Relaxed structures: R-3m RbSmO2(10-14) on F-43m GaAs(111)A

4 cells of RbSmO2(10-14) on 8 of GaAs(111)A, with [20-2-1] along [10-1]; the film is strained by +3.8% and −3.1% in the plane and −0.2% along its normal. The learned potential PET-MAD placed the film on the substrate, for up to three pairs of terminations. DFT then relaxed up to 6 Å on each side of the interface, with the rest of the substrate held and the rest of the film rigid, and the same atoms of each slab alone.

The interface (56 As, 56 Ga, 56 O, 28 Rb and 28 Sm atoms), relaxed in r2SCAN+rVV10:
224
Lattice="7.9899 0 0 0 13.8389 0 0 0 53.76" pbc="T T F"
Ga 0 0.002 7.188
Ga 3.995 6.921 7.188
As 4 2.304 8.054
As 0.005 9.223 8.054
As 0.001 2.205 8.478
As 2.091 5.816 8.475
As 5.91 5.815 8.469
As 3.996 9.124 8.478
As 1.915 12.734 8.469
As 6.086 12.735 8.475
Ga 3.998 0.146 9.136
Ga 2.131 3.382 9.13
Ga 5.864 3.388 9.135
Ga 0.003 7.066 9.136
Ga 1.869 10.307 9.135
Ga 6.126 10.302 9.13
Ga 0.01 0 9.697
Ga 4.005 6.919 9.697
As 1.994 3.462 11.659
As 5.997 3.462 11.664
As 0.002 6.913 11.663
As 2.002 10.381 11.664
As 5.989 10.381 11.659
As 3.997 13.833 11.663
As 0.001 0.001 11.998
As 3.996 6.92 11.998
Ga 1.998 1.153 12.552
Ga 5.992 1.153 12.552
Ga 0 4.613 12.552
Ga 3.995 4.613 12.552
Ga 1.998 8.073 12.552
Ga 5.992 8.073 12.552
Ga 0 11.532 12.552
Ga 3.995 11.532 12.552
As 1.998 1.153 14.999
As 5.992 1.153 14.999
As 0 4.613 14.999
As 3.995 4.613 14.999
As 1.998 8.073 14.999
As 5.992 8.073 14.999
As 0 11.532 14.999
As 3.995 11.532 14.999
Ga 0 2.307 15.814
Ga 3.995 2.307 15.814
Ga 1.998 5.766 15.814
Ga 5.992 5.766 15.814
Ga 0 9.226 15.814
Ga 3.995 9.226 15.814
Ga 1.998 12.686 15.814
Ga 5.992 12.686 15.814
As 0 2.307 18.26
As 3.995 2.307 18.26
As 1.998 5.766 18.26
As 5.992 5.766 18.26
As 0 9.226 18.26
As 3.995 9.226 18.26
As 1.998 12.686 18.26
As 5.992 12.686 18.26
Ga 0 0 19.076
Ga 3.995 0 19.076
Ga 1.998 3.46 19.076
Ga 5.992 3.46 19.076
Ga 0 6.919 19.076
Ga 3.995 6.919 19.076
Ga 1.998 10.379 19.076
Ga 5.992 10.379 19.076
As 0 0 21.522
As 3.995 0 21.522
As 1.998 3.46 21.522
As 5.992 3.46 21.522
As 0 6.919 21.522
As 3.995 6.919 21.522
As 1.998 10.379 21.522
As 5.992 10.379 21.522
Ga 1.998 1.153 22.338
Ga 5.992 1.153 22.338
Ga 0 4.613 22.338
Ga 3.995 4.613 22.338
Ga 1.998 8.073 22.338
Ga 5.992 8.073 22.338
Ga 0 11.532 22.338
Ga 3.995 11.532 22.338
As 5.991 1.146 24.791
As 1.93 1.169 24.806
As 4.003 4.612 24.782
As 7.985 4.642 24.794
As 1.974 8.05 24.785
As 5.966 8.058 24.773
As 4 11.54 24.781
As 0.075 11.579 24.755
Ga 3.958 2.29 25.534
Ga 7.955 9.274 25.494
Ga 3.969 9.224 25.569
Ga 6.028 12.644 25.567
Ga 7.937 2.373 25.684
Ga 2.021 5.736 25.66
Ga 5.977 5.758 25.674
Ga 2.062 12.728 25.715
As 6.437 12.7 27.93
As 3.898 2.353 27.997
Ga 0.01 6.86 28.037
As 3.916 8.95 28.018
As 7.892 9.336 27.968
As 7.833 2.214 28.12
As 2.205 5.863 28.149
As 5.742 5.988 28.124
Ga 2.096 10.496 28.203
As 2.075 12.915 28.229
Ga 4.467 13.832 28.567
Ga 5.616 10.533 28.704
Ga 1.776 3.518 28.804
Ga 5.868 3.591 28.785
O 4.953 0.099 30.531
O 5.372 3.547 30.727
O 5.306 10.555 30.653
Rb 7.886 12.087 30.738
O 2.058 3.543 30.865
Rb 7.789 5.267 30.942
Sm 3.797 5.405 30.939
Rb 7.661 1.529 31.044
Sm 3.64 1.85 31.068
Rb 7.752 8.598 31.065
Sm 3.742 8.712 31.079
Sm 3.559 12.187 31.063
O 5.23 7.046 31.243
O 2.121 10.423 31.339
O 2.13 0.132 31.42
O 2.202 7.034 31.369
O 3.541 5.183 33.3
O 3.579 1.879 33.367
O 3.587 8.772 33.45
O 3.594 12.201 33.371
Rb 5.994 3.588 33.536
Rb 6.035 10.451 33.524
Rb 6.008 0.049 33.578
Sm 1.93 3.558 33.645
Sm 2.015 7.002 33.627
Sm 1.959 10.448 33.642
Sm 1.967 0.083 33.66
Rb 5.998 6.987 33.72
O 0.415 5.264 33.839
O 0.388 12.213 33.842
O 0.391 1.825 33.85
O 0.415 8.72 33.857
O 1.772 0.035 36.022
O 1.772 3.495 36.022
O 1.772 6.955 36.022
O 1.772 10.415 36.022
Sm 0.24 1.847 36.219
Rb 4.233 1.847 36.221
Sm 0.24 5.307 36.219
Rb 4.233 5.306 36.221
Sm 0.24 8.767 36.219
Rb 4.233 8.766 36.221
Sm 0.24 12.226 36.219
Rb 4.233 12.226 36.221
O 6.694 0.198 36.417
O 6.694 3.658 36.417
O 6.694 7.117 36.417
O 6.694 10.577 36.417
O 0.053 1.765 38.628
O 0.053 5.225 38.628
O 0.053 8.685 38.628
O 0.053 12.144 38.628
Rb 2.514 0.117 38.827
Sm 6.511 0.117 38.825
Rb 2.514 3.576 38.827
Sm 6.511 3.577 38.825
Rb 2.514 7.036 38.827
Sm 6.511 7.037 38.825
Rb 2.514 10.496 38.827
Sm 6.511 10.497 38.825
O 4.976 1.928 39.023
O 4.976 5.388 39.023
O 4.976 8.847 39.023
O 4.976 12.307 39.023
O 6.324 0.035 41.234
O 6.324 3.495 41.234
O 6.324 6.955 41.234
O 6.324 10.415 41.234
Rb 0.795 1.847 41.433
Sm 4.792 1.847 41.431
Rb 0.795 5.306 41.433
Sm 4.792 5.307 41.431
Rb 0.795 8.766 41.433
Sm 4.792 8.767 41.431
Rb 0.795 12.226 41.433
Sm 4.792 12.226 41.431
O 3.257 0.198 41.629
O 3.257 3.658 41.629
O 3.257 7.117 41.629
O 3.257 10.577 41.629
O 4.644 1.88 43.731
O 4.644 5.339 43.731
O 4.644 8.799 43.731
O 4.644 12.259 43.731
Rb 7.015 0.147 43.944
Rb 7.015 3.607 43.944
Rb 7.015 7.067 43.944
Rb 7.015 10.527 43.944
Sm 3.144 0.152 43.961
Sm 3.144 3.612 43.961
Sm 3.144 7.072 43.961
Sm 3.144 10.532 43.961
O 1.584 1.881 44.123
O 1.584 5.34 44.123
O 1.584 8.8 44.123
O 1.584 12.26 44.123
O 2.926 0.156 46.22
O 2.926 3.615 46.22
O 2.926 7.075 46.22
O 2.926 10.535 46.22
Sm 1.329 1.881 46.295
Sm 1.329 5.341 46.295
Sm 1.329 8.801 46.295
Sm 1.329 12.26 46.295
O 7.916 0.153 46.52
O 7.916 3.613 46.52
O 7.916 7.073 46.52
O 7.916 10.532 46.52
Rb 5.334 1.884 46.747
Rb 5.334 5.343 46.747
Rb 5.334 8.803 46.747
Rb 5.334 12.263 46.747

The strained slab of R-3m RbSmO2(10-14) alone (56 O, 28 Rb and 28 Sm atoms), relaxed in r2SCAN+rVV10:
112
Lattice="7.9899 0 0 0 13.8389 0 0 0 30.24" pbc="T T F"
Rb 7.831 1.826 7.113
Rb 7.829 5.286 7.112
Rb 7.833 8.745 7.112
Rb 7.829 12.205 7.113
O 5.352 0.096 7.295
O 5.352 3.556 7.295
O 5.353 7.015 7.295
O 5.353 10.476 7.295
Sm 3.879 1.826 7.498
Sm 3.878 5.286 7.498
Sm 3.88 8.746 7.499
Sm 3.878 12.206 7.498
O 2.236 0.095 7.584
O 2.236 3.555 7.584
O 2.236 7.015 7.584
O 2.236 10.474 7.584
O 3.638 1.827 9.734
O 3.638 5.286 9.734
O 3.638 8.746 9.735
O 3.638 12.206 9.734
Sm 1.998 0.097 9.907
Sm 1.998 3.557 9.908
Sm 1.998 7.017 9.908
Sm 1.998 10.476 9.908
Rb 6.101 0.099 9.951
Rb 6.102 3.558 9.951
Rb 6.102 7.018 9.951
Rb 6.102 10.478 9.951
O 0.452 1.827 10.114
O 0.452 5.287 10.114
O 0.452 8.746 10.114
O 0.452 12.206 10.114
O 1.841 0.048 12.318
O 1.841 3.507 12.318
O 1.841 6.967 12.318
O 1.841 10.427 12.318
Sm 0.308 1.86 12.515
Rb 4.302 1.859 12.517
Sm 0.308 5.319 12.515
Rb 4.302 5.319 12.517
Sm 0.308 8.779 12.515
Rb 4.302 8.778 12.517
Sm 0.308 12.239 12.515
Rb 4.302 12.238 12.517
O 6.763 0.21 12.713
O 6.763 3.67 12.713
O 6.763 7.13 12.713
O 6.763 10.589 12.713
O 0.122 1.778 14.924
O 0.122 5.237 14.924
O 0.122 8.697 14.924
O 0.122 12.157 14.924
Rb 2.583 0.129 15.123
Sm 6.579 0.13 15.121
Rb 2.583 3.589 15.123
Sm 6.579 3.59 15.121
Rb 2.583 7.048 15.123
Sm 6.579 7.049 15.121
Rb 2.583 10.508 15.123
Sm 6.579 10.509 15.121
O 5.044 1.94 15.319
O 5.044 5.4 15.319
O 5.044 8.86 15.319
O 5.044 12.319 15.319
O 6.393 0.048 17.53
O 6.393 3.507 17.53
O 6.393 6.967 17.53
O 6.393 10.427 17.53
Rb 0.864 1.859 17.729
Sm 4.86 1.86 17.727
Rb 0.864 5.319 17.729
Sm 4.86 5.319 17.727
Rb 0.864 8.778 17.729
Sm 4.86 8.779 17.727
Rb 0.864 12.238 17.729
Sm 4.86 12.239 17.727
O 3.326 0.21 17.925
O 3.326 3.67 17.925
O 3.326 7.13 17.925
O 3.326 10.589 17.925
O 4.713 1.892 20.027
O 4.713 5.352 20.027
O 4.713 8.812 20.027
O 4.713 12.271 20.027
Rb 7.084 0.16 20.24
Rb 7.084 3.619 20.24
Rb 7.084 7.079 20.24
Rb 7.084 10.539 20.24
Sm 3.212 0.165 20.257
Sm 3.212 3.625 20.257
Sm 3.212 7.084 20.257
Sm 3.212 10.544 20.257
O 1.653 1.893 20.418
O 1.653 5.353 20.418
O 1.653 8.812 20.418
O 1.653 12.272 20.418
O 2.995 0.168 22.516
O 2.995 3.628 22.516
O 2.995 7.087 22.516
O 2.995 10.547 22.516
Sm 1.397 1.894 22.591
Sm 1.397 5.353 22.591
Sm 1.397 8.813 22.591
Sm 1.397 12.273 22.591
O 7.985 0.166 22.816
O 7.985 3.625 22.816
O 7.985 7.085 22.816
O 7.985 10.545 22.816
Rb 5.403 1.896 23.042
Rb 5.403 5.356 23.042
Rb 5.403 8.816 23.042
Rb 5.403 12.275 23.042

The interface (56 As, 56 Ga, 56 O, 28 Rb and 28 Sm atoms), relaxed in r2SCAN+rVV10:
224
Lattice="7.9899 0 0 0 13.8389 0 0 0 53.76" pbc="T T F"
As 4.051 2.331 6.961
As 7.944 2.33 6.963
As 5.997 5.704 6.958
As 3.949 9.249 6.963
As 0.056 9.25 6.961
As 2.002 12.624 6.958
Ga 5.997 3.459 8.038
Ga 2.002 10.379 8.038
Ga 0.418 0.232 8.059
Ga 3.59 0.231 8.056
Ga 2.004 2.982 8.056
Ga 4.413 7.151 8.059
Ga 7.585 7.151 8.056
Ga 5.999 9.901 8.056
As 2 3.481 10.466
As 5.994 3.458 10.492
As 0.018 6.909 10.469
As 3.98 6.908 10.469
As 1.999 10.378 10.492
As 5.995 10.4 10.466
As 4.013 13.829 10.469
As 7.974 13.827 10.469
Ga 1.998 1.155 11.293
Ga 5.993 1.17 11.29
Ga 4.011 4.605 11.29
Ga 7.975 4.605 11.29
Ga 1.998 8.089 11.29
Ga 5.993 8.075 11.293
Ga 0.016 11.524 11.29
Ga 3.98 11.525 11.29
As 1.998 1.153 13.747
As 5.992 1.153 13.747
As 0 4.613 13.747
As 3.995 4.613 13.747
As 1.998 8.073 13.747
As 5.992 8.073 13.747
As 0 11.532 13.747
As 3.995 11.532 13.747
Ga 0 2.307 14.563
Ga 3.995 2.307 14.563
Ga 1.998 5.766 14.563
Ga 5.992 5.766 14.563
Ga 0 9.226 14.563
Ga 3.995 9.226 14.563
Ga 1.998 12.686 14.563
Ga 5.992 12.686 14.563
As 0 2.307 17.009
As 3.995 2.307 17.009
As 1.998 5.766 17.009
As 5.992 5.766 17.009
As 0 9.226 17.009
As 3.995 9.226 17.009
As 1.998 12.686 17.009
As 5.992 12.686 17.009
Ga 0 0 17.825
Ga 3.995 0 17.825
Ga 1.998 3.46 17.825
Ga 5.992 3.46 17.825
Ga 0 6.919 17.825
Ga 3.995 6.919 17.825
Ga 1.998 10.379 17.825
Ga 5.992 10.379 17.825
As 0 0 20.271
As 3.995 0 20.271
As 1.998 3.46 20.271
As 5.992 3.46 20.271
As 0 6.919 20.271
As 3.995 6.919 20.271
As 1.998 10.379 20.271
As 5.992 10.379 20.271
Ga 1.998 1.153 21.087
Ga 5.992 1.153 21.087
Ga 0 4.613 21.087
Ga 3.995 4.613 21.087
Ga 1.998 8.073 21.087
Ga 5.992 8.073 21.087
Ga 0 11.532 21.087
Ga 3.995 11.532 21.087
As 1.998 1.153 23.533
As 5.992 1.153 23.533
As 0 4.613 23.533
As 3.995 4.613 23.533
As 1.998 8.073 23.533
As 5.992 8.073 23.533
As 0 11.532 23.533
As 3.995 11.532 23.533
Ga 5.993 5.767 24.125
Ga 2.001 12.687 24.282
Ga 0 2.307 24.397
Ga 4 2.306 24.368
Ga 0.005 9.219 24.378
Ga 3.987 9.223 24.35
Ga 5.995 12.703 24.432
Ga 1.991 5.792 24.49
As 5.917 5.63 26.487
As 2.062 12.395 26.669
As 3.856 2.33 26.842
As 3.89 9.243 26.799
As 0.209 2.354 26.905
As 0.09 9.226 26.858
As 1.953 5.777 27.015
As 6.023 12.761 27.042
Ga 6.009 3.322 27.117
Ga 5.982 10.329 27.129
Ga 7.724 6.892 27.505
Ga 0.293 13.818 27.495
Ga 3.816 0.015 27.592
Ga 4.104 6.936 27.564
Ga 2.106 3.543 28.302
Ga 2.05 10.324 28.301
As 5.801 6.303 29.327
As 2.12 13.409 29.484
Rb 7.818 1.66 30.857
Rb 0.099 8.524 30.856
Rb 0.218 4.956 31.025
Rb 7.72 11.861 30.966
O 5.626 6.818 31.107
O 5.424 10.203 31.151
O 5.414 13.647 31.234
Sm 4.014 1.581 31.325
O 5.456 3.259 31.287
Sm 3.888 8.524 31.321
Sm 3.99 11.884 31.321
Sm 3.928 4.928 31.369
O 2.185 13.762 31.368
O 2.41 6.729 31.512
O 2.404 3.304 31.618
O 2.368 10.177 31.595
O 3.744 1.502 33.603
O 3.805 5.031 33.634
O 3.799 8.476 33.585
O 3.729 11.976 33.592
Sm 2.162 6.752 33.833
Rb 6.274 6.758 33.794
Sm 2.14 10.216 33.846
Rb 6.24 10.203 33.817
Sm 2.103 13.672 33.842
Rb 6.204 13.688 33.834
Sm 2.167 3.276 33.87
Rb 6.26 3.296 33.857
O 0.615 5.022 34.042
O 0.599 8.473 34.046
O 0.577 11.942 34.048
O 0.591 1.563 34.062
O 1.972 3.241 36.235
O 1.972 6.701 36.235
O 1.972 10.161 36.235
O 1.972 13.621 36.235
Sm 0.439 1.594 36.432
Rb 4.433 1.593 36.434
Sm 0.439 5.053 36.432
Rb 4.433 5.053 36.434
Sm 0.439 8.513 36.432
Rb 4.433 8.512 36.434
Sm 0.439 11.973 36.432
Rb 4.433 11.972 36.434
O 6.894 3.404 36.63
O 6.894 6.864 36.63
O 6.894 10.323 36.63
O 6.894 13.783 36.63
O 0.253 1.512 38.841
O 0.253 4.971 38.841
O 0.253 8.431 38.841
O 0.253 11.891 38.841
Rb 2.714 3.323 39.04
Sm 6.71 3.324 39.038
Rb 2.714 6.782 39.04
Sm 6.71 6.783 39.038
Rb 2.714 10.242 39.04
Sm 6.71 10.243 39.038
Rb 2.714 13.702 39.04
Sm 6.71 13.703 39.038
O 5.175 1.674 39.236
O 5.175 5.134 39.236
O 5.175 8.594 39.236
O 5.175 12.053 39.236
O 6.524 3.241 41.447
O 6.524 6.701 41.447
O 6.524 10.161 41.447
O 6.524 13.621 41.447
Rb 0.995 1.593 41.646
Sm 4.991 1.594 41.644
Rb 0.995 5.053 41.646
Sm 4.991 5.053 41.644
Rb 0.995 8.512 41.646
Sm 4.991 8.513 41.644
Rb 0.995 11.972 41.646
Sm 4.991 11.973 41.644
O 3.456 3.404 41.842
O 3.456 6.864 41.842
O 3.456 10.323 41.842
O 3.456 13.783 41.842
O 4.844 1.626 43.944
O 4.844 5.086 43.944
O 4.844 8.545 43.944
O 4.844 12.005 43.944
Sm 3.343 3.359 44.174
Rb 7.214 3.353 44.157
Sm 3.343 6.818 44.174
Rb 7.214 6.813 44.157
Sm 3.343 10.278 44.174
Rb 7.214 10.273 44.157
Sm 3.343 13.738 44.174
Rb 7.214 13.732 44.157
O 1.784 1.627 44.336
O 1.784 5.087 44.336
O 1.784 8.546 44.336
O 1.784 12.006 44.336
O 3.126 3.362 46.433
O 3.126 6.821 46.433
O 3.126 10.281 46.433
O 3.126 13.741 46.433
Sm 1.528 1.627 46.508
Sm 1.528 5.087 46.508
Sm 1.528 8.547 46.508
Sm 1.528 12.007 46.508
O 0.126 3.359 46.733
O 0.126 6.819 46.733
O 0.126 10.279 46.733
O 0.126 13.739 46.733
Rb 5.534 1.63 46.96
Rb 5.534 5.09 46.96
Rb 5.534 8.55 46.96
Rb 5.534 12.009 46.96
